Relaxed point defects in Zr2MnGe2 (P4/mbm)

Each is one defect in a periodic cell, named by the atoms that it adds and removes. Nearby atoms may have rearranged, and its site needn't be the most stable one. Unless it was free, the lattice is the bulk crystal's, which may come from another functional.

One Zr vacancy (Ge24Mn12Zr23, net moment 36 μB), relaxed in r2SCAN:
59
Lattice="6.7655 6.7655 0 -6.7655 6.7655 0 0 0 11.8028" pbc="T T T"
Ge 0.903 2.507 0.016
Ge -0.876 4.286 0.016
Ge -4.275 5.873 0.003
Ge 4.268 7.651 0.009
Ge 0.888 9.252 0.001
Ge -0.896 11.037 0.001
Ge 2.413 5.795 0.103
Zr -1.115 2.267 1.967
Zr -2.215 5.592 1.967
Zr 4.534 5.605 1.967
Zr -4.556 7.933 1.967
Zr 2.222 7.917 1.967
Zr -1.18 8.968 1.967
Zr 1.166 11.314 1.967
Ge 2.413 5.795 3.831
Ge 0.903 2.507 3.918
Ge -0.876 4.286 3.918
Ge -4.275 5.873 3.931
Ge -2.487 7.661 3.95
Ge 4.268 7.651 3.926
Ge 0.888 9.252 3.933
Ge -0.896 11.037 3.933
Mn -0.004 6.772 4.019
Mn -3.377 10.144 4.019
Mn 3.378 10.146 3.951
Mn -0.002 13.526 3.951
Zr -1.154 2.229 5.878
Zr 1.176 4.559 5.929
Zr -2.222 5.583 5.9
Zr 4.542 5.612 5.884
Zr -4.565 7.926 5.9
Zr 2.23 7.925 5.884
Zr -1.166 8.982 5.925
Zr 1.168 11.316 5.897
Ge 0.889 2.486 7.869
Mn -3.383 3.388 7.869
Mn 3.383 3.385 7.869
Ge -0.897 4.272 7.869
Ge -4.282 5.867 7.869
Ge 2.505 5.888 7.869
Mn -6.76 6.765 7.869
Mn 0.002 6.766 7.869
Ge -2.501 7.647 7.869
Ge 4.292 7.675 7.869
Ge 0.907 9.252 7.869
Ge -0.896 11.055 7.869
Zr 1.176 4.559 9.808
Zr -2.222 5.583 9.837
Zr -4.565 7.926 9.837
Zr -1.166 8.982 9.812
Zr 1.168 11.316 9.84
Zr -1.154 2.229 9.859
Zr 4.542 5.612 9.853
Zr 2.23 7.925 9.853
Mn -0.004 6.772 11.718
Mn -3.377 10.144 11.718
Ge -2.487 7.661 11.787
Mn 3.378 10.146 11.786
Mn -0.002 13.526 11.786

One Mn vacancy (Ge24Mn11Zr24, net moment 31.7 μB), relaxed in r2SCAN:
59
Lattice="6.7655 6.7655 0 -6.7655 6.7655 0 0 0 11.8028" pbc="T T T"
Ge 0.897 2.486 0
Mn -3.383 3.383 0
Mn 3.383 3.383 0
Ge -0.878 4.27 0
Ge -4.28 5.868 0
Ge 2.495 5.888 0
Mn 0 6.765 0
Ge -2.495 7.643 0
Ge 4.28 7.663 0
Ge 0.878 9.261 0
Ge -0.897 11.045 0
Zr -1.149 2.199 1.959
Zr 1.182 4.552 1.963
Zr -2.213 5.584 1.963
Zr 4.566 5.617 1.959
Zr -4.566 7.914 1.959
Zr 2.213 7.947 1.963
Zr -1.182 8.979 1.963
Zr 1.149 11.332 1.959
Ge 0.904 2.492 3.937
Mn -3.383 3.383 3.927
Mn 3.383 3.383 3.927
Ge -0.89 4.273 3.929
Ge -4.274 5.861 3.937
Ge 2.493 5.876 3.929
Mn 0 6.765 3.907
Ge -2.493 7.655 3.929
Ge 4.274 7.67 3.937
Ge 0.89 9.258 3.929
Ge -0.904 11.039 3.937
Mn 0 0 3.992
Zr -1.167 2.221 5.901
Zr 1.164 4.561 5.901
Zr -2.204 5.602 5.901
Zr 4.545 5.599 5.901
Zr -4.545 7.932 5.901
Zr 2.204 7.929 5.901
Zr -1.164 8.97 5.901
Zr 1.167 11.31 5.901
Mn 0 0 7.81
Ge 0.904 2.492 7.866
Mn -3.383 3.383 7.876
Mn 3.383 3.383 7.876
Ge -0.89 4.273 7.874
Ge -4.274 5.861 7.866
Ge 2.493 5.876 7.874
Mn 0 6.765 7.895
Ge -2.493 7.655 7.874
Ge 4.274 7.67 7.866
Ge 0.89 9.258 7.874
Ge -0.904 11.039 7.866
Zr -1.149 2.199 9.844
Zr 1.182 4.552 9.84
Zr -2.213 5.584 9.84
Zr 4.566 5.617 9.844
Zr -4.566 7.914 9.844
Zr 2.213 7.947 9.84
Zr -1.182 8.979 9.84
Zr 1.149 11.332 9.844

One Ge vacancy (Ge23Mn12Zr24, net moment 33.7 μB), relaxed in r2SCAN:
59
Lattice="6.7655 6.7655 0 -6.7655 6.7655 0 0 0 11.8028" pbc="T T T"
Ge 0.916 2.507 0
Ge -0.876 4.298 0
Ge -4.294 5.854 0
Mn -0.047 6.761 0
Mn 6.748 6.763 0
Ge -2.504 7.644 0
Ge 4.202 7.585 0
Ge 0.878 9.215 0
Mn -3.387 10.102 0
Mn 3.38 10.131 0
Ge -0.933 11.026 0
Zr -1.167 2.216 1.939
Zr 1.194 4.577 1.9
Zr -2.229 5.585 1.97
Zr 4.54 5.605 1.955
Zr -4.563 7.919 1.97
Zr 2.223 7.923 1.955
Zr -1.179 8.969 1.973
Zr 1.155 11.303 1.966
Ge 0.896 2.502 3.92
Mn 3.379 3.379 3.929
Ge -0.881 4.278 3.92
Ge -4.286 5.862 3.936
Ge 2.487 5.87 3.907
Mn -0.004 6.762 3.929
Mn 6.76 6.769 3.904
Ge -2.498 7.65 3.939
Ge 4.282 7.665 3.928
Ge 0.895 9.246 3.927
Mn 3.386 10.142 3.904
Ge -0.902 11.044 3.927
Zr -1.163 2.22 5.901
Zr 1.177 4.56 5.901
Zr -2.215 5.581 5.901
Zr 4.547 5.6 5.901
Zr -4.567 7.933 5.901
Zr 2.217 7.93 5.901
Zr -1.173 8.975 5.901
Zr 1.159 11.308 5.901
Ge 0.896 2.502 7.883
Mn 3.379 3.379 7.873
Ge -0.881 4.278 7.883
Ge -4.286 5.862 7.867
Ge 2.487 5.87 7.895
Mn -0.004 6.762 7.873
Mn 6.76 6.769 7.898
Ge -2.498 7.65 7.864
Ge 4.282 7.665 7.874
Ge 0.895 9.246 7.876
Mn 3.386 10.142 7.898
Ge -0.902 11.044 7.876
Zr -2.229 5.585 9.833
Zr 4.54 5.605 9.847
Zr -4.563 7.919 9.833
Zr 2.223 7.923 9.847
Zr -1.179 8.969 9.83
Zr 1.155 11.303 9.837
Zr -1.167 2.216 9.864
Zr 1.194 4.577 9.902
